Relaxed structures: TiAl3

The amount of Hf in TiAl3 was varied, by putting it in place of one Ti atom (site 1 of 2) in cells of 32 and 16 atoms. In each cell the atoms and the lattice relaxed.

TiAl3 (I4/mmm), relaxed in r2SCAN (VASP):
{"group": "I4/mmm", "cell": {"a": 3.852, "c": 33.579}, "sites": [["Al", "4c", 0, 0.5, 0], ["Al", "4d", 0, 0.5, 0.25], ["Al", "4e", 0, 0, 0.1873], ["Al", "4e", 0, 0, 0.4376], ["Al", "8g", 0, 0.5, 0.1236], ["Ti", "4e", 0, 0, 0.0582], ["Ti", "4e", 0, 0, 0.3136]]}

TiAl3 (I4/mmm), relaxed in vdW-DF2 (VASP):
{"group": "I4/mmm", "cell": {"a": 3.901, "c": 34.168}, "sites": [["Al", "4c", 0, 0.5, 0], ["Al", "4d", 0, 0.5, 0.25], ["Al", "4e", 0, 0, 0.1874], ["Al", "4e", 0, 0, 0.4378], ["Al", "8g", 0, 0.5, 0.1235], ["Ti", "4e", 0, 0, 0.0581], ["Ti", "4e", 0, 0, 0.3136]]}

Hf substituting for Ti (site 1 of 2) in TiAl3 (I4/mmm), 12.5% Hf, relaxed in r2SCAN (VASP):
32
Lattice="-3.8631 3.8631 0 -3.8631 -3.8631 0 -1.9315 -1.9315 16.8882" pbc="T T T"
Hf -3.863 -3.863 1.979
Ti -3.863 0 1.968
Al -5.795 -1.932 2.103
Al -1.932 -1.932 2.103
Al -3.863 -1.924 4.209
Al -5.787 0 4.209
Al -1.94 0 4.209
Al -3.863 1.924 4.209
Al -3.863 -3.863 6.35
Ti -5.795 -1.932 6.32
Ti -1.932 -1.932 6.32
Al -3.863 0 6.353
Al -5.794 -3.863 8.456
Al -7.726 -1.931 8.456
Al -3.863 -1.932 8.456
Al -5.795 0 8.456
Ti -3.863 -3.863 10.592
Al -5.795 -1.932 10.562
Al -1.932 -1.932 10.561
Ti -3.863 0 10.591
Al -5.795 -3.864 12.704
Al -7.727 -1.932 12.704
Al -3.863 -1.932 12.704
Al -5.795 0.001 12.704
Al -3.863 -3.863 14.762
Al -3.863 0 14.762
Ti -5.795 -1.932 14.893
Ti -1.932 -1.932 14.901
Al -5.795 -3.848 16.847
Al -7.711 -1.932 16.847
Al -3.878 -1.932 16.847
Al -5.795 -0.015 16.847

Hf substituting for Ti (site 1 of 2) in TiAl3 (I4/mmm), 12.5% Hf, relaxed in PBEsol (VASP):
32
Lattice="-3.8573 3.8573 0 -3.8572 -3.8572 0 -1.9286 -1.9286 16.88" pbc="T T T"
Hf -3.857 -3.857 1.979
Ti -3.857 0 1.964
Al -5.786 -1.929 2.099
Al -1.929 -1.929 2.099
Al -3.857 -1.92 4.21
Al -5.778 0 4.21
Al -1.937 0 4.21
Al -3.857 1.92 4.21
Al -3.857 -3.857 6.347
Ti -5.786 -1.929 6.317
Ti -1.929 -1.929 6.317
Al -3.857 0 6.351
Al -5.786 -3.857 8.452
Al -7.714 -1.928 8.452
Al -3.857 -1.929 8.452
Al -5.786 0 8.452
Ti -3.857 -3.857 10.587
Al -5.786 -1.929 10.557
Al -1.929 -1.929 10.556
Ti -3.857 0 10.586
Al -5.786 -3.858 12.695
Al -7.715 -1.929 12.695
Al -3.857 -1.929 12.695
Al -5.786 0.001 12.695
Al -3.857 -3.857 14.757
Al -3.857 0 14.757
Ti -5.786 -1.929 14.887
Ti -1.929 -1.929 14.895
Al -5.786 -3.842 16.839
Al -7.7 -1.929 16.839
Al -3.872 -1.929 16.839
Al -5.786 -0.015 16.839

Hf substituting for Ti (site 1 of 2) in TiAl3 (I4/mmm), 12.5% Hf, relaxed in vdW-DF2 (VASP):
32
Lattice="-3.914 3.914 0 -3.914 -3.914 0 -1.957 -1.957 17.1928" pbc="T T T"
Hf -3.914 -3.914 2.014
Ti -3.914 0 1.997
Al -5.871 -1.957 2.134
Al -1.957 -1.957 2.134
Al -3.914 -1.947 4.291
Al -5.861 0 4.291
Al -1.967 0 4.291
Al -3.914 1.947 4.291
Ti -5.871 -1.957 6.435
Ti -1.957 -1.957 6.435
Al -3.914 -3.914 6.47
Al -3.914 0 6.477
Al -5.87 -3.914 8.61
Al -7.828 -1.956 8.61
Al -3.914 -1.958 8.61
Al -5.872 0 8.61
Al -1.957 -1.957 10.749
Ti -3.914 -3.914 10.784
Al -5.871 -1.957 10.751
Ti -3.914 0 10.783
Al -5.871 -3.915 12.932
Al -7.829 -1.957 12.932
Al -3.913 -1.957 12.932
Al -5.871 0.001 12.932
Al -3.914 -3.914 15.03
Al -3.914 0 15.03
Ti -5.871 -1.957 15.163
Ti -1.957 -1.957 15.171
Al -5.871 -3.897 17.145
Al -7.811 -1.957 17.145
Al -3.931 -1.957 17.145
Al -5.871 -0.017 17.145

Hf substituting for Ti (site 1 of 2) in TiAl3 (I4/mmm), 25% Hf, relaxed in r2SCAN (VASP):
16
Lattice="0 -3.8803 0 -3.8803 0 0 1.9402 -1.9402 -16.9099" pbc="T T T"
Hf -1.94 -1.94 -14.933
Al 0 -3.88 -14.791
Al -1.94 -3.88 -12.66
Al 0 -1.94 -12.66
Ti 0 -3.88 -10.561
Al -1.94 -1.94 -10.529
Al -1.94 -3.88 -8.432
Al 0 -1.94 -8.432
Al 0 -3.88 -6.337
Ti -1.94 -1.94 -6.303
Al -1.94 -3.88 -4.203
Al 0 -1.94 -4.203
Al -1.94 -1.94 -2.159
Ti 0 -3.88 -2.009
Al -1.94 -3.88 -0.078
Al 0 -1.94 -0.078

Hf substituting for Ti (site 1 of 2) in TiAl3 (I4/mmm), 25% Hf, relaxed in PBEsol (VASP):
16
Lattice="0 -3.8744 0 -3.8744 0 0 1.9372 -1.9372 -16.9042" pbc="T T T"
Hf -1.937 -1.937 -14.927
Al 0 -3.874 -14.791
Al -1.937 -3.874 -12.653
Al 0 -1.937 -12.653
Ti 0 -3.874 -10.556
Al -1.937 -1.937 -10.526
Al -1.937 -3.874 -8.429
Al 0 -1.937 -8.429
Al 0 -3.874 -6.335
Ti -1.937 -1.937 -6.302
Al -1.937 -3.874 -4.204
Al 0 -1.937 -4.204
Al -1.937 -1.937 -2.155
Ti 0 -3.874 -2.008
Al -1.937 -3.874 -0.078
Al 0 -1.937 -0.078

Hf substituting for Ti (site 1 of 2) in TiAl3 (I4/mmm), 25% Hf, relaxed in vdW-DF2 (VASP):
16
Lattice="0 -3.9332 0 -3.9332 0 0 1.9666 -1.9666 -17.2273" pbc="T T T"
Hf -1.967 -1.967 -15.215
Al 0 -3.933 -15.073
Al -1.967 -3.933 -12.886
Al 0 -1.967 -12.886
Ti 0 -3.933 -10.756
Al -1.967 -1.967 -10.715
Al -1.967 -3.933 -8.588
Al 0 -1.967 -8.588
Al 0 -3.933 -6.46
Ti -1.967 -1.967 -6.421
Al -1.967 -3.933 -4.285
Al 0 -1.967 -4.285
Al -1.967 -1.967 -2.201
Ti 0 -3.933 -2.049
Al -1.967 -3.933 -0.091
Al 0 -1.967 -0.091
